Relaxed structures from a DFT study of the reaction MoOBr* → MoBr* + O* on Si-terminated tetragonal MoSi2(112) precovered with 12.1 O per nm²

They can include metastable forms and reference structures, such as a clean host or a free molecule. Learned potentials proposed many of the starting structures, and made any amorphous part.

A slab (Mo24O15Si60), relaxed in rev-vdW-DF2 with the first 48 atoms held:
99
Lattice="12.8556 0 0 -3.222 9.6417 0 0 0 25" pbc="T T F"
Si 3.178 3.18 6
Si 9.606 3.18 6
Si -0.039 6.394 6
Si 6.389 6.394 6
Si 3.172 9.608 6
Si 9.6 9.608 6
Si 5.609 2.397 6.673
Si 12.036 2.397 6.673
Si 2.392 5.611 6.673
Si 8.82 5.611 6.673
Si -0.825 8.825 6.673
Si 5.603 8.825 6.673
Mo 1.581 1.583 7.321
Mo 8.009 1.583 7.321
Mo 4.793 4.797 7.321
Mo 11.22 4.797 7.321
Mo 1.576 8.011 7.321
Mo 8.004 8.011 7.321
Si 3.982 0.769 7.968
Si 10.41 0.769 7.968
Si 0.765 3.983 7.968
Si 7.193 3.983 7.968
Si 3.977 7.197 7.968
Si 10.404 7.197 7.968
Si 3.196 3.199 8.641
Si 9.624 3.199 8.641
Si -0.02 6.413 8.641
Si 6.407 6.413 8.641
Si 3.191 9.627 8.641
Si 9.619 9.627 8.641
Mo 5.597 2.385 9.289
Mo 12.024 2.385 9.289
Mo 2.38 5.599 9.289
Mo 8.808 5.599 9.289
Mo -0.836 8.813 9.289
Mo 5.591 8.813 9.289
Si 1.57 1.571 9.937
Si 7.997 1.571 9.937
Si 4.781 4.785 9.937
Si 11.209 4.785 9.937
Si 1.564 7.999 9.937
Si 7.992 7.999 9.937
Si 4 0.787 10.609
Si 10.428 0.787 10.609
Si 0.784 4.001 10.609
Si 7.212 4.001 10.609
Si 3.995 7.215 10.609
Si 10.423 7.215 10.609
Mo 3.178 3.192 11.182
Mo -0.023 6.398 11.199
Mo 6.39 0.026 11.278
Mo 9.614 3.194 11.32
Mo 6.432 6.424 11.263
Mo 9.616 9.606 11.383
Si 12.025 2.378 11.937
Si 5.519 2.454 11.886
Si 2.402 5.598 11.944
Si 5.579 8.806 11.897
Si 8.842 5.519 11.98
Si -0.746 8.733 12.032
Si 1.671 1.656 12.515
Si -1.529 4.814 12.493
Si 4.785 4.915 12.529
Si 8.159 7.786 12.467
Si 7.993 1.65 12.61
Si 1.586 7.973 12.682
Mo 0.834 3.969 13.099
Mo 3.979 7.279 13.085
Mo 3.996 0.82 13.233
Mo 10.324 0.751 13.228
Mo 7.095 4.032 13.212
Mo -2.294 7.061 13.21
Si 6.376 0.157 13.843
Si 9.421 9.415 13.888
O 7.896 8.555 14.02
Si 9.991 3.003 14.067
Si 5.517 2.581 14.37
O 1.985 7.276 14.422
Si 5.337 9.08 14.446
Si 6.566 6.121 14.46
Si 1.861 5.646 14.595
O 8.808 4.037 14.709
O 12.076 1.04 14.797
O 5.447 7.341 14.832
Si -0.131 2.582 14.885
O 3.884 2.579 14.86
Si -0.834 8.408 14.915
O 3.237 0.102 14.978
Si 2.37 3.307 15.04
O 0.258 5.209 15.01
Si 9.262 5.677 15.008
O -2.505 8.624 14.997
O 11.233 3.298 15.185
Si -1.142 6.076 15.314
O 7.822 6.32 15.539
O 2.767 4.829 15.716
O 1.175 2.54 15.967
O -0.493 7.375 16.148
O 10.406 5.588 16.22
